Relaxed crystal structures

NbVCl6 (P-31m), relaxed in r2SCAN+rVV10:
{"group": "P-31m", "cell": {"a": 6.2, "c": 5.815}, "sites": [["Nb", "1a", 0, 0, 0], ["V", "1b", 0, 0, 0.5], ["Cl", "6k", 0.3151, 0, 0.246]]}

NbVO3F3 (C2), relaxed in r2SCAN+rVV10:
{"group": "C2", "cell": {"a": 12.648, "b": 7.268, "c": 7.268, "beta": 123.31}, "sites": [["Nb", "4c", 0.2323, 0, 0.0125], ["V", "2a", 0, 0.7057, 0], ["V", "2b", 0, 0.7523, 0.5], ["O", "4c", 0.1145, 0.5675, 0.0441], ["O", "4c", 0.1164, 0.9267, 0.0606], ["O", "4c", 0.1962, 0.2542, 0.9551], ["F", "4c", 0.0588, 0.744, 0.3087], ["F", "4c", 0.1218, 0.9421, 0.6828], ["F", "4c", 0.1256, 0.5618, 0.6748]]}

NbVOBr5 (P1), relaxed in r2SCAN+rVV10:
{"group": "P1", "cell": {"a": 6.272, "b": 6.188, "c": 7.165, "alpha": 65.38, "beta": 64.04, "gamma": 63.28}, "sites": [["V", "1a", 0, 0, 0], ["Nb", "1a", 0.3099, 0.2925, 0.0183], ["O", "1a", 0.186, 0.0383, 0.1335], ["Br", "1a", 0.0821, 0.4112, 0.7352], ["Br", "1a", 0.925, 0.593, 0.2411], ["Br", "1a", 0.3898, 0.7393, 0.7631], ["Br", "1a", 0.5733, 0.2306, 0.243], ["Br", "1a", 0.7391, 0.079, 0.7653]]}

NbVI6 (P2/m), relaxed in r2SCAN+rVV10:
{"group": "P2/m", "cell": {"a": 6.963, "b": 11.623, "c": 7.145, "beta": 106.96}, "sites": [["Nb", "2i", 0, 0.1385, 0], ["V", "1d", 0.5, 0, 0], ["V", "1b", 0, 0.5, 0], ["I", "2m", 0.2701, 0, 0.2723], ["I", "4o", 0.2524, 0.163, 0.7622], ["I", "4o", 0.2242, 0.3225, 0.232], ["I", "2n", 0.7549, 0.5, 0.2258]]}

NbVO2F4 (P1), relaxed in r2SCAN+rVV10:
{"group": "P1", "cell": {"a": 5.465, "b": 5.4, "c": 5.486, "alpha": 58.21, "beta": 57, "gamma": 58.24}, "sites": [["V", "1a", 0, 0, 0], ["Nb", "1a", 0.5043, 0.4502, 0.495], ["O", "1a", 0.3304, 0.152, 0.7472], ["O", "1a", 0.7539, 0.319, 0.1683], ["F", "1a", 0.152, 0.7468, 0.3517], ["F", "1a", 0.658, 0.8299, 0.2529], ["F", "1a", 0.2424, 0.6526, 0.8433], ["F", "1a", 0.837, 0.2517, 0.6577]]}

Nb2V2O7F5 (P1), relaxed in r2SCAN+rVV10:
{"group": "P1", "cell": {"a": 6.509, "b": 6.57, "c": 6.517, "alpha": 111.06, "beta": 109.2, "gamma": 108.15}, "sites": [["V", "1a", 0.035, 0.04, 0.005], ["V", "1a", 0.5062, 0.5743, 0.0149], ["Nb", "1a", 0.0032, 0.4873, 0.495], ["Nb", "1a", 0.478, 0.0162, 0.5434], ["O", "1a", -0.0143, 0.2833, 0.2124], ["O", "1a", 0.2763, 0.2124, 0.0147], ["O", "1a", 0.6907, 0.7926, 0.0021], ["O", "1a", 0.2127, 0.4435, 0.7261], ["O", "1a", 0.2716, 0.7969, 0.5919], ["O", "1a", 0.5575, 0.302, 0.8008], ["O", "1a", 0.4319, 0.7254, 0.2276], ["F", "1a", -0.0412, 0.705, 0.7873], ["F", "1a", 0.1931, 0.0053, 0.2935], ["F", "1a", 0.7872, 0.0051, 0.7071], ["F", "1a", 0.7681, 0.5834, 0.2939], ["F", "1a", 0.681, 0.2246, 0.4262]]}

Nb2V2O7F5 (P1), relaxed in PBE+U:
{"group": "P1", "cell": {"a": 6.746, "b": 6.787, "c": 6.734, "alpha": 111.33, "beta": 109.18, "gamma": 107.96}, "sites": [["V", "1a", 0.035, 0.04, 0.005], ["V", "1a", 0.5405, 0.5744, 0.0379], ["Nb", "1a", 0.0294, 0.4897, 0.5175], ["Nb", "1a", 0.4711, 0.006, 0.5299], ["O", "1a", 1.0267, 0.258, 0.2754], ["O", "1a", 0.233, 0.2273, -0.0112], ["O", "1a", 0.7495, 0.766, 0.0325], ["O", "1a", 0.2644, 0.5299, 0.7854], ["O", "1a", 0.2367, 0.768, 0.5212], ["O", "1a", 0.491, 0.2674, 0.7485], ["O", "1a", 0.5142, 0.7452, 0.274], ["F", "1a", 0.9452, 0.7275, 0.7347], ["F", "1a", 0.2499, -0.0237, 0.2259], ["F", "1a", 0.7439, 0.0179, 0.7772], ["F", "1a", 0.7385, 0.4821, 0.2344], ["F", "1a", 0.7463, 0.2437, 0.5023]]}
